Relaxed structures: GaSb/AlAs0.5Sb0.5 on In0.7Al0.3As(001)

Each layer is strained to the substrate's lattice, and an alloy is one quasirandom cell.

Bulk GaSb, strained in its (001) plane (GaSb), relaxed in r2SCAN+rVV10:
{"group": "I-4m2", "cell": {"a": 4.214, "c": 6.239}, "sites": [["Ga", "2a", 0, 0, 0], ["Sb", "2d", 0, 0.5, 0.75]]}

Bulk AlAs0.5Sb0.5, strained in its (001) plane (AlAs0.5Sb0.5), relaxed in r2SCAN+rVV10:
{"group": "C2", "cell": {"a": 11.92, "b": 11.92, "c": 11.717, "beta": 90.0}, "sites": [["Al", "2a", 0, 0.2483, 0], ["Al", "2a", 0, 0.7645, 0], ["Al", "2b", 0, 0.2365, 0.5], ["Al", "2b", 0, 0.7498, 0.5], ["Al", "4c", 0.0055, 0.0069, 0.76], ["Al", "4c", 0.0077, 0.4919, 0.7604], ["Al", "4c", 0.236, 0.2499, 0.7509], ["Al", "4c", 0.2419, 0.0072, 0.5102], ["Al", "4c", 0.2433, 0.994, 0.0082], ["Al", "4c", 0.2492, 0.2504, 0.2306], ["As", "4c", 0.1195, 0.1253, 0.6308], ["As", "4c", 0.1213, 0.1248, 0.1197], ["As", "4c", 0.1251, 0.8798, 0.8798], ["As", "4c", 0.1257, 0.3701, 0.8814], ["Sb", "4c", 0.1251, 0.3712, 0.3706], ["Sb", "4c", 0.1256, 0.8789, 0.3699], ["Sb", "4c", 0.1282, 0.6252, 0.1206], ["Sb", "4c", 0.13, 0.6247, 0.6301]]}

A superlattice of the two layers (24 Al, 14 As, 24 Ga and 34 Sb atoms), relaxed in r2SCAN:
96
Lattice="8.4287 0 0 0 8.4287 0 0 0 36.3107" pbc="T T T"
Ga 8.403 0.008 0.71
Ga 4.212 4.121 0.739
Ga 8.428 4.204 0.682
Ga 4.239 0.087 0.77
Sb 2.093 0.016 2.284
Sb 6.336 0.017 2.33
Sb 2.092 4.195 2.284
Sb 6.333 4.195 2.286
Ga 2.109 6.321 3.839
Ga 2.082 2.104 3.873
Ga 6.344 2.117 3.891
Ga 6.32 6.309 3.854
Sb 4.209 2.11 5.425
Sb 0.003 6.317 5.422
Sb 4.211 6.317 5.422
Sb 0.003 2.11 5.469
Ga 0.003 4.226 7.015
Ga 4.212 4.214 7
Ga 0 8.416 7.01
Ga 4.213 8.427 6.996
Sb 2.11 4.217 8.576
Sb 6.318 4.217 8.577
Sb 2.11 8.425 8.576
Sb 6.318 8.425 8.576
Ga 2.108 2.11 10.144
Ga 6.321 2.107 10.148
Ga 2.109 6.319 10.147
Ga 6.32 6.321 10.151
Sb 0.004 2.111 11.72
Sb 4.211 2.111 11.719
Sb 0.004 6.318 11.72
Sb 4.211 6.317 11.716
Ga 0.016 0 13.285
Ga 4.215 4.218 13.296
Ga 8.427 4.215 13.302
Ga 4.201 8.424 13.277
Sb 6.318 8.425 14.82
Sb 2.111 4.219 14.872
Sb 6.317 4.219 14.872
Sb 2.113 8.424 14.875
Ga 2.122 2.11 16.439
Ga 6.308 2.08 16.401
Ga 6.323 6.35 16.42
Ga 2.108 6.319 16.46
Sb 4.234 2.09 18.013
Sb 8.411 2.086 17.962
Sb 4.235 6.342 18.015
Sb 8.411 6.34 18.013
Al 8.327 4.188 19.54
Al 4.218 0.002 19.647
Al 8.423 0.026 19.615
Al 4.328 4.216 19.576
As 2.089 0.024 21.001
As 6.337 0.016 20.997
Sb 2.096 4.203 21.03
As 6.344 4.196 21.02
Al 6.403 6.332 22.342
Al 6.333 2.092 22.406
Al 2.007 6.449 22.448
Al 2.102 1.993 22.51
As 4.252 2.056 23.818
As 8.396 2.071 23.822
As 8.384 6.364 23.832
Sb 4.24 6.351 23.882
Al 8.417 4.211 25.138
Al 8.326 0.013 25.25
Al 4.218 4.07 25.257
Al 4.334 0.125 25.37
Sb 2.078 0.041 26.79
As 6.37 0.054 26.776
Sb 2.064 4.166 26.785
Sb 6.358 4.183 26.793
Al 6.33 6.456 28.194
Al 6.435 1.994 28.318
Al 2.109 6.319 28.319
Al 1.973 2.1 28.443
Sb 4.246 2.072 29.844
Sb 4.263 6.364 29.85
Sb 8.389 6.352 29.848
As 8.375 2.059 29.859
Al 8.303 4.094 31.268
Al 8.416 0.105 31.388
Al 4.36 4.212 31.381
Al 4.218 0.011 31.498
As 2.066 0.046 32.802
As 6.357 0.033 32.815
Sb 2.078 4.188 32.754
As 6.372 4.176 32.819
Al 6.442 6.327 34.124
Al 6.333 2.095 34.235
Al 1.973 6.423 34.184
Al 2.102 2.026 34.297
As 4.232 2.087 35.617
As 8.416 2.09 35.625
Sb 4.223 6.333 35.59
As 8.407 6.338 35.628
